Relaxed crystal structures

Ti2Tl2N (P63/mmc), relaxed in r2SCAN:
{"group": "P6_3/mmc", "cell": {"a": 3.214, "c": 19.215}, "sites": [["N", "2a", 0, 0, 0], ["Ti", "4f", "1/3", "2/3", 0.0521], ["Tl", "4f", "1/3", "2/3", 0.6753]]}

Ti2Hg2N (P-3m1), relaxed in r2SCAN:
{"group": "P-3m1", "cell": {"a": 3.118, "c": 28.061}, "sites": [["N", "1a", 0, 0, 0], ["Ti", "2d", "1/3", "2/3", 0.0382], ["Hg", "2d", "1/3", "2/3", 0.8782], ["Ti", "2d", "1/3", "2/3", 0.2053], ["N", "2c", 0, 0, 0.2433], ["Ti", "2d", "1/3", "2/3", 0.7192], ["Hg", "2d", "1/3", "2/3", 0.3625], ["Hg", "2d", "1/3", "2/3", 0.5461]]}

Ti2Hg2N (R-3m), relaxed in r2SCAN:
{"group": "R-3m", "cell": {"a": 3.114, "c": 86.743}, "sites": [["N", "3a", 0, 0, 0], ["Ti", "6c", 0, 0, 0.3457], ["Hg", "6c", 0, 0, 0.7061], ["Ti", "6c", 0, 0, 0.3998], ["N", "6c", 0, 0, 0.0788], ["Ti", "6c", 0, 0, 0.7576], ["Hg", "6c", 0, 0, 0.4507], ["Hg", "6c", 0, 0, 0.4834]]}

Ti6Hg7N3 (R-3m), relaxed in r2SCAN:
{"group": "R-3m", "cell": {"a": 3.118, "c": 95.587}, "sites": [["N", "3a", 0, 0, 0], ["Ti", "6c", 0, 0, 0.3445], ["Hg", "6c", 0, 0, 0.7024], ["Ti", "6c", 0, 0, 0.3936], ["N", "6c", 0, 0, 0.0715], ["Ti", "6c", 0, 0, 0.7492], ["Hg", "6c", 0, 0, 0.4398], ["Hg", "6c", 0, 0, 0.4696], ["Hg", "3b", 0, 0, 0.5]]}

Ti8Hg6N5 (P-3m1), relaxed in r2SCAN:
{"group": "P-3m1", "cell": {"a": 3.082, "c": 33.9}, "sites": [["N", "1a", 0, 0, 0], ["Ti", "2d", "1/3", "2/3", 0.036], ["N", "2d", "1/3", "2/3", 0.9284], ["Ti", "2c", 0, 0, 0.1029], ["Hg", "2d", "1/3", "2/3", 0.1726], ["Ti", "2c", 0, 0, 0.2419], ["N", "2d", "1/3", "2/3", 0.7261], ["Ti", "2d", "1/3", "2/3", 0.3053], ["Hg", "2c", 0, 0, 0.3734], ["Hg", "2c", 0, 0, 0.4574]]}

Ti10Hg7N6 (P-6m2), relaxed in r2SCAN:
{"group": "P-6m2", "cell": {"a": 3.102, "c": 40.453}, "sites": [["Hg", "1a", 0, 0, 0], ["Ti", "2h", "1/3", "2/3", 0.0582], ["N", "2i", "2/3", "1/3", 0.0824], ["Ti", "2g", 0, 0, 0.1131], ["N", "2h", "1/3", "2/3", 0.1438], ["Ti", "2i", "2/3", "1/3", 0.168], ["Hg", "2g", 0, 0, 0.2263], ["Ti", "2i", "2/3", "1/3", 0.2842], ["N", "2h", "1/3", "2/3", 0.3109], ["Ti", "2g", 0, 0, 0.3371], ["Hg", "2i", "2/3", "1/3", 0.394], ["Hg", "2i", "2/3", "1/3", 0.4642]]}

Ti10Hg7N6 (R3m), relaxed in r2SCAN:
{"group": "R3m", "cell": {"a": 3.082, "c": 122.287}, "sites": [["Hg", "3a", 0, 0, 0.0118], ["Hg", "3a", 0, 0, 0.0351], ["Ti", "3a", 0, 0, 0.3873], ["N", "3a", 0, 0, 0.7293], ["Ti", "3a", 0, 0, 0.0715], ["Hg", "3a", 0, 0, 0.4241], ["Ti", "3a", 0, 0, 0.1101], ["N", "3a", 0, 0, 0.7854], ["Ti", "3a", 0, 0, 0.4619], ["N", "3a", 0, 0, 0.1386], ["Ti", "3a", 0, 0, 0.8152], ["N", "3a", 0, 0, 0.4918], ["Ti", "3a", 0, 0, 0.1671], ["Hg", "3a", 0, 0, 0.8531], ["Ti", "3a", 0, 0, 0.2057], ["N", "3a", 0, 0, 0.5478], ["Ti", "3a", 0, 0, 0.89], ["Hg", "3a", 0, 0, 0.2426], ["Ti", "3a", 0, 0, 0.9285], ["N", "3a", 0, 0, 0.6041], ["Ti", "3a", 0, 0, 0.2794], ["Hg", "3a", 0, 0, 0.965], ["Hg", "3a", 0, 0, 0.9882]]}

Ti10Hg7N6 (R3m), relaxed in PBEsol:
{"group": "R3m", "cell": {"a": 3.055, "c": 121.434}, "sites": [["Hg", "3a", 0, 0, 0.0118], ["Hg", "3a", 0, 0, 0.035], ["Ti", "3a", 0, 0, 0.3872], ["N", "3a", 0, 0, 0.7293], ["Ti", "3a", 0, 0, 0.0715], ["Hg", "3a", 0, 0, 0.4241], ["Ti", "3a", 0, 0, 0.1101], ["N", "3a", 0, 0, 0.7854], ["Ti", "3a", 0, 0, 0.462], ["N", "3a", 0, 0, 0.1386], ["Ti", "3a", 0, 0, 0.8153], ["N", "3a", 0, 0, 0.4919], ["Ti", "3a", 0, 0, 0.1672], ["Hg", "3a", 0, 0, 0.8532], ["Ti", "3a", 0, 0, 0.2058], ["N", "3a", 0, 0, 0.548], ["Ti", "3a", 0, 0, 0.8902], ["Hg", "3a", 0, 0, 0.2428], ["Ti", "3a", 0, 0, 0.9287], ["N", "3a", 0, 0, 0.6043], ["Ti", "3a", 0, 0, 0.2796], ["Hg", "3a", 0, 0, 0.9652], ["Hg", "3a", 0, 0, 0.9884]]}

Ti10Hg7N6 (P63/mmc), relaxed in r2SCAN:
{"group": "P6_3/mmc", "cell": {"a": 3.107, "c": 78.603}, "sites": [["Hg", "2c", "1/3", "2/3", 0.25], ["Ti", "4e", 0, 0, 0.2201], ["N", "4f", "1/3", "2/3", 0.7076], ["Ti", "4f", "1/3", "2/3", 0.1918], ["N", "4e", 0, 0, 0.1761], ["Ti", "4f", "1/3", "2/3", 0.6637], ["Hg", "4f", "1/3", "2/3", 0.1343], ["Hg", "4f", "1/3", "2/3", 0.6018], ["Ti", "4f", "1/3", "2/3", 0.0725], ["N", "4e", 0, 0, 0.059], ["Ti", "4f", "1/3", "2/3", 0.5455], ["Hg", "4f", "1/3", "2/3", 0.0162]]}

Ti10Hg7N6 (P2/m), relaxed in r2SCAN:
{"group": "P2/m", "cell": {"a": 5.303, "b": 3.069, "c": 42.217, "beta": 92.45}, "sites": [["N", "1a", 0, 0, 0], ["N", "1e", 0.5, 0.5, 0], ["Ti", "2m", 0.6656, 0, 0.0273], ["Ti", "2n", 0.185, 0.5, 0.0271], ["N", "2m", 0.3519, 0, 0.0563], ["Ti", "2m", 0.0424, 0, 0.086], ["Ti", "2n", 0.5214, 0.5, 0.0853], ["N", "2m", 0.707, 0, 0.1133], ["N", "2n", 0.2083, 0.5, 0.1135], ["Ti", "2m", 0.3852, 0, 0.1391], ["Ti", "2n", 0.8808, 0.5, 0.138], ["Hg", "2m", 0.0674, 0, 0.1945], ["Hg", "2n", 0.5691, 0.5, 0.1947], ["Ti", "2m", 0.4211, 0, 0.2506], ["Ti", "2n", 0.9212, 0.5, 0.2506], ["N", "2m", 0.7633, 0, 0.2764], ["N", "2n", 0.2635, 0.5, 0.2764], ["Ti", "2m", 0.1056, 0, 0.3022], ["Ti", "2n", 0.6057, 0.5, 0.3022], ["Hg", "2m", 0.4585, 0, 0.3577], ["Hg", "2n", 0.9585, 0.5, 0.3577], ["Hg", "2m", 0.4809, 0, 0.4269], ["Hg", "2n", 0.9809, 0.5, 0.4269], ["Hg", "1g", 0.5, 0, 0.5], ["Hg", "1f", 0, 0.5, 0.5]]}
